Relaxed structures from a DFT study of Mo(CH3NCH2)(N(CH3)2) adsorbed on Mo/N-terminated β-Mo2N(001)

They can include metastable forms and reference structures, such as a clean host or a free molecule. Learned potentials proposed many of the starting structures, and made any amorphous part.

A slab (C4H11Mo73N38), relaxed in rev-vdW-DF2 with the first 72 atoms held:
126
Lattice="12.0037 0 0 -3.0009 9.0027 0 0 0 27.5" pbc="T T F"
Mo 1.511 1.5 6
Mo 7.512 1.5 6
Mo -1.49 4.501 6
Mo 4.511 4.501 6
Mo 1.51 7.502 6
Mo 7.512 7.502 6
N 0.01 0 6.094
N 6.012 0 6.094
N 3.011 3.001 6.094
N 9.013 3.001 6.094
N 0.01 6.002 6.094
N 6.012 6.002 6.094
Mo 4.511 1.5 6.189
Mo 10.513 1.5 6.189
Mo 1.511 4.501 6.189
Mo 7.512 4.501 6.189
Mo -1.49 7.502 6.189
Mo 4.511 7.502 6.189
Mo 3.011 0 7.997
Mo 9.013 0 7.997
Mo 0.01 3.001 7.997
Mo 6.012 3.001 7.997
Mo 3.011 6.002 7.997
Mo 9.013 6.002 7.997
N 1.511 1.5 8.091
N 7.512 1.5 8.091
N -1.49 4.501 8.091
N 4.511 4.501 8.091
N 1.51 7.502 8.091
N 7.512 7.502 8.091
Mo 0.01 0 8.185
Mo 6.012 0 8.185
Mo 3.011 3.001 8.185
Mo 9.013 3.001 8.185
Mo 0.01 6.002 8.185
Mo 6.012 6.002 8.185
Mo 4.511 1.5 9.993
Mo 10.513 1.5 9.993
Mo 1.511 4.501 9.993
Mo 7.512 4.501 9.993
Mo -1.49 7.502 9.993
Mo 4.511 7.502 9.993
N 3.011 0 10.088
N 9.013 0 10.088
N 0.01 3.001 10.088
N 6.012 3.001 10.088
N 3.011 6.002 10.088
N 9.013 6.002 10.088
Mo 1.511 1.5 10.182
Mo 7.512 1.5 10.182
Mo -1.49 4.501 10.182
Mo 4.511 4.501 10.182
Mo 1.51 7.502 10.182
Mo 7.512 7.502 10.182
Mo 0.01 0 11.99
Mo 6.012 0 11.99
Mo 3.011 3.001 11.99
Mo 9.013 3.001 11.99
Mo 0.01 6.002 11.99
Mo 6.012 6.002 11.99
N 4.511 1.5 12.084
N 10.513 1.5 12.084
N 1.511 4.501 12.084
N 7.512 4.501 12.084
N -1.49 7.502 12.084
N 4.511 7.502 12.084
Mo 3.011 0 12.178
Mo 9.013 0 12.178
Mo 0.01 3.001 12.178
Mo 6.012 3.001 12.178
Mo 3.011 6.002 12.178
Mo 9.013 6.002 12.178
N 3.006 3.003 14.028
N -0.002 6.013 14.045
N 3.01 9 14.037
N 0.008 0.003 14.053
Mo 1.507 1.53 14.115
N 9.011 2.998 14.062
N 6.02 5.991 14.057
Mo 1.532 7.499 14.092
Mo 4.54 1.532 14.242
Mo 7.483 1.485 14.174
Mo -1.5 4.514 14.158
Mo 4.512 4.464 14.161
Mo -1.551 7.452 14.232
Mo 7.521 7.496 14.164
Mo 10.515 1.505 14.263
Mo 1.511 4.517 14.257
Mo 7.538 4.519 14.253
Mo 4.514 7.491 14.254
Mo -0.008 3.011 15.974
Mo -0.015 5.962 16.043
Mo 3.008 6.01 15.967
Mo 6.007 6.026 16.047
Mo 9.016 6.013 15.989
Mo 6.038 8.997 15.976
Mo 3.108 0.094 16.131
Mo 6.016 0.06 16.15
Mo 5.943 2.92 16.054
Mo 3.029 3.018 16.134
Mo 9.032 3.012 16.056
Mo 8.986 8.98 16.052
N 1.44 1.519 16.225
N 1.513 7.449 16.199
N 7.576 1.507 16.296
N 4.532 4.532 16.282
N 10.488 4.514 16.352
N 7.512 7.486 16.357
Mo 4.203 1.171 18.007
N 5.926 0.023 18.312
N 3.102 2.915 18.329
H 4.478 4.488 18.631
H 1.524 7.42 18.625
H 7.464 1.435 18.672
H 1.132 2.122 18.683
H 2.419 0.974 19.009
C 1.881 8.378 19.017
C 7.013 0.553 19.144
C 2.158 2.095 19.085
C 3.606 4.044 19.125
H 2.821 4.818 19.227
H 4.789 8.78 19.271
H 6.636 0.833 20.144
H 3.901 3.712 20.137
H 1.981 8.413 20.11
H 2.168 2.34 20.157

A slab (C4H11Mo73N38), relaxed in rev-vdW-DF2 with the first 72 atoms held:
126
Lattice="12.0037 0 0 -3.0009 9.0027 0 0 0 27.5" pbc="T T F"
Mo 1.511 1.5 6
Mo 7.512 1.5 6
Mo -1.49 4.501 6
Mo 4.511 4.501 6
Mo 1.51 7.502 6
Mo 7.512 7.502 6
N 0.01 0 6.094
N 6.012 0 6.094
N 3.011 3.001 6.094
N 9.013 3.001 6.094
N 0.01 6.002 6.094
N 6.012 6.002 6.094
Mo 4.511 1.5 6.189
Mo 10.513 1.5 6.189
Mo 1.511 4.501 6.189
Mo 7.512 4.501 6.189
Mo -1.49 7.502 6.189
Mo 4.511 7.502 6.189
Mo 3.011 0 7.997
Mo 9.013 0 7.997
Mo 0.01 3.001 7.997
Mo 6.012 3.001 7.997
Mo 3.011 6.002 7.997
Mo 9.013 6.002 7.997
N 1.511 1.5 8.091
N 7.512 1.5 8.091
N -1.49 4.501 8.091
N 4.511 4.501 8.091
N 1.51 7.502 8.091
N 7.512 7.502 8.091
Mo 0.01 0 8.185
Mo 6.012 0 8.185
Mo 3.011 3.001 8.185
Mo 9.013 3.001 8.185
Mo 0.01 6.002 8.185
Mo 6.012 6.002 8.185
Mo 4.511 1.5 9.993
Mo 10.513 1.5 9.993
Mo 1.511 4.501 9.993
Mo 7.512 4.501 9.993
Mo -1.49 7.502 9.993
Mo 4.511 7.502 9.993
N 3.011 0 10.088
N 9.013 0 10.088
N 0.01 3.001 10.088
N 6.012 3.001 10.088
N 3.011 6.002 10.088
N 9.013 6.002 10.088
Mo 1.511 1.5 10.182
Mo 7.512 1.5 10.182
Mo -1.49 4.501 10.182
Mo 4.511 4.501 10.182
Mo 1.51 7.502 10.182
Mo 7.512 7.502 10.182
Mo 0.01 0 11.99
Mo 6.012 0 11.99
Mo 3.011 3.001 11.99
Mo 9.013 3.001 11.99
Mo 0.01 6.002 11.99
Mo 6.012 6.002 11.99
N 4.511 1.5 12.084
N 10.513 1.5 12.084
N 1.511 4.501 12.084
N 7.512 4.501 12.084
N -1.49 7.502 12.084
N 4.511 7.502 12.084
Mo 3.011 0 12.178
Mo 9.013 0 12.178
Mo 0.01 3.001 12.178
Mo 6.012 3.001 12.178
Mo 3.011 6.002 12.178
Mo 9.013 6.002 12.178
N -0.003 0.022 14.049
N -0.001 6.011 14.031
Mo 1.528 1.507 14.149
N 3.022 2.993 14.061
N 9.012 3.006 14.055
Mo -1.479 4.521 14.147
N 6.01 6 14.053
Mo 1.494 7.486 14.149
N 3.02 8.986 14.05
Mo 7.522 1.492 14.151
Mo 1.51 4.514 14.241
Mo 4.509 4.481 14.152
Mo 7.502 7.511 14.152
Mo 4.506 1.485 14.254
Mo 10.471 1.471 14.254
Mo 7.515 4.504 14.255
Mo -1.49 7.522 14.251
Mo 4.546 7.531 14.256
Mo 9.012 0 15.981
Mo 6.021 0.056 16.042
Mo 6.013 2.999 15.984
Mo 6.057 6.009 16.045
Mo 9.004 6.003 15.981
Mo 0.011 9 15.989
Mo 9.011 8.956 16.036
Mo 0.013 2.993 16.102
Mo 8.967 2.984 16.05
Mo 2.925 3.068 16.092
Mo 0.112 5.898 16.135
Mo 3.039 6.003 16.082
N 1.514 1.453 16.268
N 4.56 4.479 16.265
N 10.442 4.519 16.256
N 7.503 7.513 16.348
N 1.513 7.556 16.268
N 7.52 1.492 16.351
Mo 1.298 4.689 17.967
N 0.09 3.022 18.271
N 2.983 5.844 18.298
H 1.376 1.369 18.605
H 4.664 4.596 18.579
H -1.458 4.473 18.668
H 2.188 7.798 18.738
H 1.023 6.506 18.922
C -0.494 4.085 19.01
H -0.33 1.133 19.115
C 0.504 1.857 19.059
C 4.182 5.457 19.054
H 4.9 6.299 19.091
C 2.132 6.75 19.076
H 0.762 2.164 20.088
H -0.417 3.966 20.101
H 3.914 5.186 20.091
H 2.337 6.676 20.155

A slab (C4H11Mo73N38), relaxed in rev-vdW-DF2 with the first 72 atoms held:
126
Lattice="12.0037 0 0 -3.0009 9.0027 0 0 0 27.5" pbc="T T F"
Mo 1.511 1.5 6
Mo 7.512 1.5 6
Mo -1.49 4.501 6
Mo 4.511 4.501 6
Mo 1.51 7.502 6
Mo 7.512 7.502 6
N 0.01 0 6.094
N 6.012 0 6.094
N 3.011 3.001 6.094
N 9.013 3.001 6.094
N 0.01 6.002 6.094
N 6.012 6.002 6.094
Mo 4.511 1.5 6.189
Mo 10.513 1.5 6.189
Mo 1.511 4.501 6.189
Mo 7.512 4.501 6.189
Mo -1.49 7.502 6.189
Mo 4.511 7.502 6.189
Mo 3.011 0 7.997
Mo 9.013 0 7.997
Mo 0.01 3.001 7.997
Mo 6.012 3.001 7.997
Mo 3.011 6.002 7.997
Mo 9.013 6.002 7.997
N 1.511 1.5 8.091
N 7.512 1.5 8.091
N -1.49 4.501 8.091
N 4.511 4.501 8.091
N 1.51 7.502 8.091
N 7.512 7.502 8.091
Mo 0.01 0 8.185
Mo 6.012 0 8.185
Mo 3.011 3.001 8.185
Mo 9.013 3.001 8.185
Mo 0.01 6.002 8.185
Mo 6.012 6.002 8.185
Mo 4.511 1.5 9.993
Mo 10.513 1.5 9.993
Mo 1.511 4.501 9.993
Mo 7.512 4.501 9.993
Mo -1.49 7.502 9.993
Mo 4.511 7.502 9.993
N 3.011 0 10.088
N 9.013 0 10.088
N 0.01 3.001 10.088
N 6.012 3.001 10.088
N 3.011 6.002 10.088
N 9.013 6.002 10.088
Mo 1.511 1.5 10.182
Mo 7.512 1.5 10.182
Mo -1.49 4.501 10.182
Mo 4.511 4.501 10.182
Mo 1.51 7.502 10.182
Mo 7.512 7.502 10.182
Mo 0.01 0 11.99
Mo 6.012 0 11.99
Mo 3.011 3.001 11.99
Mo 9.013 3.001 11.99
Mo 0.01 6.002 11.99
Mo 6.012 6.002 11.99
N 4.511 1.5 12.084
N 10.513 1.5 12.084
N 1.511 4.501 12.084
N 7.512 4.501 12.084
N -1.49 7.502 12.084
N 4.511 7.502 12.084
Mo 3.011 0 12.178
Mo 9.013 0 12.178
Mo 0.01 3.001 12.178
Mo 6.012 3.001 12.178
Mo 3.011 6.002 12.178
Mo 9.013 6.002 12.178
N 12.001 -0.001 14.036
Mo 1.538 1.479 13.994
N 9.01 3.002 14.049
N 3.031 2.988 14.051
Mo 4.502 4.49 14.115
Mo 10.482 4.551 14.141
N 0 6.006 14.066
N 6.015 6.002 14.051
N 3.026 8.974 14.054
Mo 10.454 1.445 14.249
Mo 4.507 1.482 14.239
Mo 7.527 1.479 14.158
Mo 1.539 4.497 14.23
Mo 1.506 7.479 14.164
Mo 7.524 7.523 14.194
Mo 7.515 4.514 14.253
Mo -1.502 7.531 14.263
Mo 4.552 7.531 14.261
Mo 0.038 8.993 15.943
Mo 5.997 0.042 16.041
N 1.572 1.444 16.049
Mo -0.046 2.992 15.953
Mo 6.009 2.995 15.971
Mo 8.939 3.026 16.039
Mo 6.058 6.038 16.044
Mo 9.002 6.015 16.001
Mo 5.987 8.996 15.993
Mo 11.97 0.08 16.142
Mo 0.098 5.895 16.085
Mo 3 5.984 16.104
Mo 2.878 3.111 16.216
N 4.594 4.494 16.226
N 7.51 1.491 16.348
N 10.449 4.515 16.265
N 1.516 7.52 16.292
N 7.51 7.539 16.382
Mo 1.571 4.154 17.836
N 0.034 2.647 18.079
C 0.042 1.15 18.166
N 2.871 5.775 18.315
H 0.998 0.807 18.602
H 9.981 2.784 18.649
H 4.592 4.545 18.576
H 1.266 7.14 18.656
H 11.221 0.829 18.824
H -1.088 4.292 18.841
C -1.027 3.196 18.937
C 4.107 5.41 19.039
H 4.816 6.263 19.044
C 2.243 6.874 19.076
H 2.889 7.776 19.059
H -0.845 2.924 19.992
H 3.876 5.166 20.093
H 2.111 6.58 20.134

A slab (C4H11Mo73N38), relaxed in rev-vdW-DF2 with the first 72 atoms held:
126
Lattice="12.0037 0 0 -3.0009 9.0027 0 0 0 27.5" pbc="T T F"
Mo 1.511 1.5 6
Mo 7.512 1.5 6
Mo -1.49 4.501 6
Mo 4.511 4.501 6
Mo 1.51 7.502 6
Mo 7.512 7.502 6
N 0.01 0 6.094
N 6.012 0 6.094
N 3.011 3.001 6.094
N 9.013 3.001 6.094
N 0.01 6.002 6.094
N 6.012 6.002 6.094
Mo 4.511 1.5 6.189
Mo 10.513 1.5 6.189
Mo 1.511 4.501 6.189
Mo 7.512 4.501 6.189
Mo -1.49 7.502 6.189
Mo 4.511 7.502 6.189
Mo 3.011 0 7.997
Mo 9.013 0 7.997
Mo 0.01 3.001 7.997
Mo 6.012 3.001 7.997
Mo 3.011 6.002 7.997
Mo 9.013 6.002 7.997
N 1.511 1.5 8.091
N 7.512 1.5 8.091
N -1.49 4.501 8.091
N 4.511 4.501 8.091
N 1.51 7.502 8.091
N 7.512 7.502 8.091
Mo 0.01 0 8.185
Mo 6.012 0 8.185
Mo 3.011 3.001 8.185
Mo 9.013 3.001 8.185
Mo 0.01 6.002 8.185
Mo 6.012 6.002 8.185
Mo 4.511 1.5 9.993
Mo 10.513 1.5 9.993
Mo 1.511 4.501 9.993
Mo 7.512 4.501 9.993
Mo -1.49 7.502 9.993
Mo 4.511 7.502 9.993
N 3.011 0 10.088
N 9.013 0 10.088
N 0.01 3.001 10.088
N 6.012 3.001 10.088
N 3.011 6.002 10.088
N 9.013 6.002 10.088
Mo 1.511 1.5 10.182
Mo 7.512 1.5 10.182
Mo -1.49 4.501 10.182
Mo 4.511 4.501 10.182
Mo 1.51 7.502 10.182
Mo 7.512 7.502 10.182
Mo 0.01 0 11.99
Mo 6.012 0 11.99
Mo 3.011 3.001 11.99
Mo 9.013 3.001 11.99
Mo 0.01 6.002 11.99
Mo 6.012 6.002 11.99
N 4.511 1.5 12.084
N 10.513 1.5 12.084
N 1.511 4.501 12.084
N 7.512 4.501 12.084
N -1.49 7.502 12.084
N 4.511 7.502 12.084
Mo 3.011 0 12.178
Mo 9.013 0 12.178
Mo 0.01 3.001 12.178
Mo 6.012 3.001 12.178
Mo 3.011 6.002 12.178
Mo 9.013 6.002 12.178
N 3.021 2.998 14.04
N 0.018 6.014 14.044
N 6.009 6.001 14.049
Mo 1.483 7.53 14.005
N 3.031 8.995 14.04
N 0 0.024 14.057
N 9.02 3.013 14.073
Mo 4.543 4.455 14.059
Mo 1.542 1.527 14.199
Mo 4.524 1.497 14.249
Mo 7.538 1.478 14.174
Mo 1.466 4.439 14.246
Mo -1.444 4.519 14.188
Mo -1.506 7.527 14.23
Mo 7.494 7.512 14.162
Mo 4.591 7.574 14.223
Mo 10.48 1.482 14.256
Mo 7.5 4.491 14.264
Mo 11.997 0.006 16.043
Mo 6.043 0.055 16.036
Mo 6.027 2.986 15.968
Mo 8.971 5.998 15.973
Mo 0.004 8.899 16.021
Mo 6.006 8.984 16.002
Mo 8.98 3.01 16.066
Mo 0.096 3.099 16.061
Mo -0.112 6.001 16.149
Mo 6.042 6.044 16.051
N 1.601 7.51 16.07
Mo 2.937 2.975 16.153
N 4.586 4.471 16.161
N 1.491 1.442 16.333
N 10.435 4.476 16.332
Mo 2.918 5.87 16.261
N 7.548 1.494 16.367
N 7.52 7.524 16.359
Mo 1.751 4.848 17.913
C -0.39 7.416 17.932
H 0.354 8.266 18.078
N 0.115 6.142 18.33
N 2.988 3.182 18.364
H -1.348 7.655 18.411
H 4.826 4.25 18.509
H 1.293 1.952 18.756
H 10.165 5.495 18.911
H 4.915 2.523 18.992
C 4.289 3.438 19.012
H 2.864 1.235 19.219
C 2.282 2.175 19.179
H -0.523 4.378 19.331
C -0.79 5.446 19.263
H 4.145 3.72 20.073
H 2.159 2.534 20.219
H -0.721 5.902 20.264

A slab (C4H11Mo73N38), relaxed in rev-vdW-DF2 with the first 72 atoms held:
126
Lattice="12.0037 0 0 -3.0009 9.0027 0 0 0 27.5" pbc="T T F"
Mo 1.511 1.5 6
Mo 7.512 1.5 6
Mo -1.49 4.501 6
Mo 4.511 4.501 6
Mo 1.51 7.502 6
Mo 7.512 7.502 6
N 0.01 0 6.094
N 6.012 0 6.094
N 3.011 3.001 6.094
N 9.013 3.001 6.094
N 0.01 6.002 6.094
N 6.012 6.002 6.094
Mo 4.511 1.5 6.189
Mo 10.513 1.5 6.189
Mo 1.511 4.501 6.189
Mo 7.512 4.501 6.189
Mo -1.49 7.502 6.189
Mo 4.511 7.502 6.189
Mo 3.011 0 7.997
Mo 9.013 0 7.997
Mo 0.01 3.001 7.997
Mo 6.012 3.001 7.997
Mo 3.011 6.002 7.997
Mo 9.013 6.002 7.997
N 1.511 1.5 8.091
N 7.512 1.5 8.091
N -1.49 4.501 8.091
N 4.511 4.501 8.091
N 1.51 7.502 8.091
N 7.512 7.502 8.091
Mo 0.01 0 8.185
Mo 6.012 0 8.185
Mo 3.011 3.001 8.185
Mo 9.013 3.001 8.185
Mo 0.01 6.002 8.185
Mo 6.012 6.002 8.185
Mo 4.511 1.5 9.993
Mo 10.513 1.5 9.993
Mo 1.511 4.501 9.993
Mo 7.512 4.501 9.993
Mo -1.49 7.502 9.993
Mo 4.511 7.502 9.993
N 3.011 0 10.088
N 9.013 0 10.088
N 0.01 3.001 10.088
N 6.012 3.001 10.088
N 3.011 6.002 10.088
N 9.013 6.002 10.088
Mo 1.511 1.5 10.182
Mo 7.512 1.5 10.182
Mo -1.49 4.501 10.182
Mo 4.511 4.501 10.182
Mo 1.51 7.502 10.182
Mo 7.512 7.502 10.182
Mo 0.01 0 11.99
Mo 6.012 0 11.99
Mo 3.011 3.001 11.99
Mo 9.013 3.001 11.99
Mo 0.01 6.002 11.99
Mo 6.012 6.002 11.99
N 4.511 1.5 12.084
N 10.513 1.5 12.084
N 1.511 4.501 12.084
N 7.512 4.501 12.084
N -1.49 7.502 12.084
N 4.511 7.502 12.084
Mo 3.011 0 12.178
Mo 9.013 0 12.178
Mo 0.01 3.001 12.178
Mo 6.012 3.001 12.178
Mo 3.011 6.002 12.178
Mo 9.013 6.002 12.178
N 0.025 5.98 14.048
N 6.002 6.021 14.048
N -2.979 8.996 14.041
N 6.015 0.002 14.055
Mo 1.502 1.481 14.144
N 3.015 2.997 14.051
N 9.001 3.003 14.065
Mo 10.501 4.492 14.142
Mo 7.529 7.512 14.145
Mo 7.515 1.515 14.164
Mo 10.521 1.492 14.245
Mo 4.503 4.51 14.151
Mo -1.491 7.481 14.246
Mo 1.521 7.49 14.152
Mo 4.514 1.501 14.254
Mo 1.551 4.528 14.257
Mo 7.515 4.512 14.251
Mo 4.466 7.469 14.252
Mo 5.962 0.002 16.047
Mo 3.058 3.016 16.044
Mo 6.011 3.008 15.989
Mo 3.016 6.004 15.985
Mo 6.013 5.958 16.04
Mo 9.017 5.987 15.985
Mo 0.002 6.055 16.036
Mo 0.018 9 15.982
Mo 8.999 0.032 16.072
Mo 11.927 0.057 16.135
Mo 9.068 2.908 16.095
Mo 0.018 3.02 16.071
N 1.587 1.488 16.25
N 7.447 1.517 16.3
N -1.491 4.533 16.25
N 4.507 4.514 16.348
N 7.52 7.431 16.264
N 1.518 7.488 16.345
Mo 10.652 1.303 17.892
H 5.607 8 18.089
N -0.132 2.97 18.29
C 5.949 8.997 18.483
H 1.45 1.568 18.631
H 10.367 4.443 18.593
H 0.038 4.995 18.922
H 7.616 6.882 18.926
H 8.112 0.517 18.965
C 1.057 2.505 19.045
H 1.856 3.272 18.998
C -0.668 4.141 19.004
N 7.187 8.935 19.176
C 7.714 7.689 19.683
H 8.778 7.807 19.931
H 0.797 2.349 20.108
H -0.791 3.905 20.076
H 7.167 7.376 20.59
